Relaxed crystal structures

La5SbTe3I (I4mm), relaxed in r2SCAN+rVV10:
{"group": "I4mm", "cell": {"a": 4.572, "c": 32.415}, "sites": [["La", "2a", 0, 0, 0.998], ["La", "2a", 0, 0, 0.203], ["La", "2a", 0, 0, 0.4026], ["La", "2a", 0, 0, 0.5981], ["La", "2a", 0, 0, 0.7966], ["Sb", "2a", 0, 0, 0.5004], ["I", "2a", 0, 0, 0.1003], ["Te", "2a", 0, 0, 0.3019], ["Te", "2a", 0, 0, 0.6978], ["Te", "2a", 0, 0, 0.8977]]}

La4ThSbTe4 (I4/m), relaxed in r2SCAN+rVV10:
{"group": "I4/m", "cell": {"a": 10.178, "c": 6.437}, "sites": [["Th", "2a", 0, 0, 0], ["La", "8h", 0.203, 0.4028, 0], ["Sb", "2b", 0, 0, 0.5], ["Te", "8h", 0.0988, 0.7031, 0]]}
